Relaxed structures: Im-3m W(100) on I-42d SiO2(100)

10 cells of W(100) on 3 of SiO2(100), with [02-1] along [001]; the film is strained by +3.8% and +3.3% in the plane and −2.5% along its normal. The learned potential PET-MAD placed the film on the substrate, for up to three pairs of terminations. DFT then relaxed up to 6 Å on each side of the interface, with the rest of the substrate held and the rest of the film rigid, and the same atoms of each slab alone.

The interface (O96Si48W80), relaxed in r2SCAN+rVV10:
224
Lattice="0 7.2981 0 -14.6569 0 0 0 0 44.8" pbc="T T F"
O -10.569 0.757 6.709
O -5.684 0.757 6.709
O -0.798 0.757 6.709
O -13.589 2.741 7.383
O -8.704 2.741 7.383
O -3.818 2.741 7.383
Si -9.939 1.635 7.768
Si -5.054 1.635 7.768
Si -0.168 1.635 7.768
Si -12.487 3.279 8.347
Si -7.601 3.279 8.347
Si -2.716 3.279 8.347
O -11.031 2.753 8.496
O -6.146 2.753 8.496
O -1.26 2.753 8.496
O -14.115 1.015 9.145
O -9.229 1.015 9.145
O -4.343 1.015 9.145
O -12.794 4.591 9.167
O -7.909 4.591 9.167
O -3.023 4.591 9.167
O -10.913 6.358 9.824
O -6.028 6.358 9.824
O -1.142 6.358 9.824
Si -14.616 0.046 10.331
Si -9.73 0.046 10.331
Si -4.845 0.046 10.331
Si -12.168 5.525 10.376
Si -7.282 5.525 10.376
Si -2.396 5.525 10.376
O -13.365 6.47 10.867
O -8.48 6.47 10.867
O -3.594 6.47 10.867
O -10.299 0.913 11.572
O -5.414 0.913 11.572
O -0.528 0.913 11.572
O -11.689 4.554 11.565
O -6.803 4.554 11.565
O -1.917 4.554 11.565
O -13.435 2.737 12.27
O -8.55 2.737 12.27
O -3.664 2.737 12.27
Si -9.771 1.825 12.798
Si -4.886 1.825 12.798
Si 0 1.825 12.798
Si -12.214 3.649 12.798
Si -7.329 3.649 12.798
Si -2.443 3.649 12.798
O -10.993 2.737 13.325
O -6.107 2.737 13.325
O -1.221 2.737 13.325
O -14.13 0.912 14.019
O -9.244 0.912 14.019
O -4.359 0.912 14.019
O -12.741 4.561 14.019
O -7.856 4.561 14.019
O -2.97 4.561 14.019
O -10.993 6.386 14.713
O -6.107 6.386 14.713
O -1.221 6.386 14.713
Si -9.771 0 15.24
Si -4.886 0 15.24
Si 0 0 15.24
Si -12.214 5.474 15.24
Si -7.329 5.474 15.24
Si -2.443 5.474 15.24
O -13.435 6.386 15.768
O -8.55 6.386 15.768
O -3.664 6.386 15.768
O -10.299 0.912 16.462
O -5.413 0.912 16.462
O -0.527 0.912 16.462
O -11.687 4.561 16.462
O -6.801 4.561 16.462
O -1.916 4.561 16.462
O -13.435 2.737 17.156
O -8.55 2.737 17.156
O -3.664 2.737 17.156
Si -9.771 1.825 17.683
Si -4.886 1.825 17.683
Si 0 1.825 17.683
Si -12.214 3.649 17.683
Si -7.329 3.649 17.683
Si -2.443 3.649 17.683
O -10.993 2.737 18.21
O -6.107 2.737 18.21
O -1.221 2.737 18.21
O -14.13 0.912 18.905
O -9.244 0.912 18.905
O -4.359 0.912 18.905
O -12.741 4.561 18.905
O -7.856 4.561 18.905
O -2.97 4.561 18.905
O -10.993 6.386 19.599
O -6.107 6.386 19.599
O -1.221 6.386 19.599
Si -9.771 0 20.126
Si -4.886 0 20.126
Si 0 0 20.126
Si -12.214 5.474 20.126
Si -7.329 5.474 20.126
Si -2.443 5.474 20.126
O -13.432 6.382 20.652
O -8.562 6.358 20.666
O -3.645 6.405 20.658
O -6.677 4.463 21.201
O -2.001 4.411 21.259
O -11.684 4.487 21.275
O -5.474 0.827 21.393
O -0.498 0.854 21.415
O -10.186 0.977 21.363
O -13.456 2.669 22.129
O -3.666 2.431 22.203
O -8.584 2.967 22.156
Si -2.515 3.514 22.497
Si -12.258 3.662 22.532
Si -7.228 3.76 22.536
Si -9.758 1.949 22.594
Si -4.995 1.642 22.706
Si -0.031 1.772 22.669
O -6.129 2.729 23.133
O -1.242 2.747 23.107
O -11.04 2.792 23.114
O -7.517 5.051 23.487
O -3.11 4.548 23.588
O -12.813 4.76 23.585
O -4.721 0.61 23.941
O -9.231 1.136 23.885
O -14.277 0.955 24.006
O -11.249 6.888 24.254
O -1.243 6.294 24.355
Si -12.213 5.688 24.748
Si -2.406 5.293 24.809
Si -7.54 5.448 25.039
Si -9.983 0.292 25.063
Si -0.291 0.06 25.231
O -8.799 6.429 25.419
Si -4.776 0.083 25.518
O -13.532 6.334 25.537
O -6.18 6.271 25.513
O -3.611 6.069 25.641
O -11.331 4.755 25.72
O -7.649 4.021 25.786
O -1.945 4.216 25.946
W -1.62 0.605 27.448
W -0.892 3.22 27.438
W -3.264 4.872 27.534
W -9.31 0.212 27.555
W -4.704 1.592 27.584
W -11.714 1.707 27.608
W -7.625 3.388 27.584
W -10.856 4.609 27.56
W -13.644 6.181 27.645
W -6.219 6.313 27.718
W -14.256 1.067 28.962
W -6.977 1.096 28.988
W -9.815 2.544 29.013
W -2.639 2.547 29.036
W -12.92 3.96 28.965
W -5.464 4 28.97
W -8.421 5.402 29.024
W -1.131 5.488 28.989
W -11.383 6.821 28.996
W -4.023 6.934 29.03
W -9.17 0.323 30.598
W -1.812 0.344 30.568
W -12.089 1.788 30.563
W -4.802 1.811 30.611
W -7.687 3.277 30.617
W -0.397 3.263 30.552
W -10.65 4.693 30.593
W -3.311 4.733 30.608
W -13.575 6.156 30.617
W -6.239 6.18 30.634
W -14.297 1.074 32.083
W -6.977 1.073 32.092
W -9.908 2.518 32.087
W -2.572 2.54 32.092
W -12.848 3.965 32.082
W -5.506 3.988 32.094
W -8.445 5.443 32.105
W -1.114 5.445 32.09
W -11.368 6.901 32.084
W -4.032 6.913 32.102
W -9.172 0.338 33.666
W -1.843 0.338 33.666
W -12.103 1.798 33.666
W -4.775 1.798 33.666
W -7.706 3.257 33.666
W -0.378 3.257 33.666
W -10.637 4.717 33.666
W -3.309 4.717 33.666
W -13.569 6.177 33.666
W -6.24 6.177 33.666
W -14.301 1.07 35.161
W -6.973 1.07 35.161
W -9.904 2.529 35.161
W -2.575 2.529 35.161
W -12.835 3.989 35.161
W -5.507 3.989 35.161
W -8.438 5.449 35.161
W -1.11 5.449 35.161
W -11.37 6.908 35.161
W -4.041 6.908 35.161
W -9.169 0.341 36.794
W -1.84 0.341 36.794
W -12.1 1.801 36.794
W -4.772 1.801 36.794
W -7.703 3.26 36.794
W -0.375 3.26 36.794
W -10.635 4.72 36.794
W -3.306 4.72 36.794
W -13.566 6.179 36.794
W -6.237 6.179 36.794
W -14.294 1.071 38.094
W -6.966 1.071 38.094
W -9.897 2.53 38.094
W -2.569 2.53 38.094
W -12.828 3.99 38.094
W -5.5 3.99 38.094
W -8.431 5.449 38.094
W -1.103 5.449 38.094
W -11.363 6.909 38.094
W -4.034 6.909 38.094

The strained slab of Im-3m W(100) alone (W80), relaxed in r2SCAN+rVV10:
80
Lattice="0 7.2981 0 -14.6569 0 0 0 0 24" pbc="T T F"
W -9.236 0.412 6.819
W -1.908 0.412 6.819
W -12.167 1.871 6.819
W -4.839 1.871 6.819
W -7.77 3.331 6.819
W -0.442 3.331 6.819
W -10.702 4.791 6.819
W -3.373 4.791 6.819
W -13.633 6.25 6.819
W -6.305 6.25 6.819
W -14.367 1.142 8.108
W -7.039 1.142 8.108
W -9.97 2.601 8.108
W -2.642 2.601 8.108
W -12.902 4.061 8.108
W -5.573 4.061 8.108
W -8.504 5.521 8.108
W -1.176 5.521 8.108
W -11.436 6.98 8.108
W -4.107 6.98 8.108
W -9.237 0.412 9.718
W -1.909 0.412 9.718
W -12.169 1.872 9.718
W -4.84 1.872 9.718
W -7.772 3.331 9.718
W -0.443 3.331 9.718
W -10.703 4.791 9.718
W -3.375 4.791 9.718
W -13.634 6.251 9.718
W -6.306 6.251 9.718
W -14.367 1.141 11.208
W -7.039 1.141 11.208
W -9.97 2.601 11.208
W -2.642 2.601 11.208
W -12.902 4.061 11.208
W -5.573 4.061 11.208
W -8.505 5.52 11.208
W -1.176 5.52 11.208
W -11.436 6.98 11.208
W -4.108 6.98 11.208
W -9.238 0.412 12.786
W -1.909 0.412 12.786
W -12.169 1.871 12.786
W -4.841 1.871 12.786
W -7.772 3.331 12.786
W -0.444 3.331 12.786
W -10.704 4.79 12.786
W -3.375 4.79 12.786
W -13.635 6.25 12.786
W -6.306 6.25 12.786
W -14.367 1.143 14.281
W -7.039 1.143 14.281
W -9.97 2.603 14.281
W -2.642 2.603 14.281
W -12.902 4.062 14.281
W -5.573 4.062 14.281
W -8.504 5.522 14.281
W -1.176 5.522 14.281
W -11.436 6.982 14.281
W -4.107 6.982 14.281
W -9.235 0.414 15.915
W -1.907 0.414 15.915
W -12.166 1.874 15.915
W -4.838 1.874 15.915
W -7.769 3.334 15.915
W -0.441 3.334 15.915
W -10.701 4.793 15.915
W -3.372 4.793 15.915
W -13.632 6.253 15.915
W -6.304 6.253 15.915
W -14.36 1.144 17.215
W -7.032 1.144 17.215
W -9.963 2.603 17.215
W -2.635 2.603 17.215
W -12.895 4.063 17.215
W -5.566 4.063 17.215
W -8.498 5.523 17.215
W -1.169 5.523 17.215
W -11.429 6.982 17.215
W -4.101 6.982 17.215
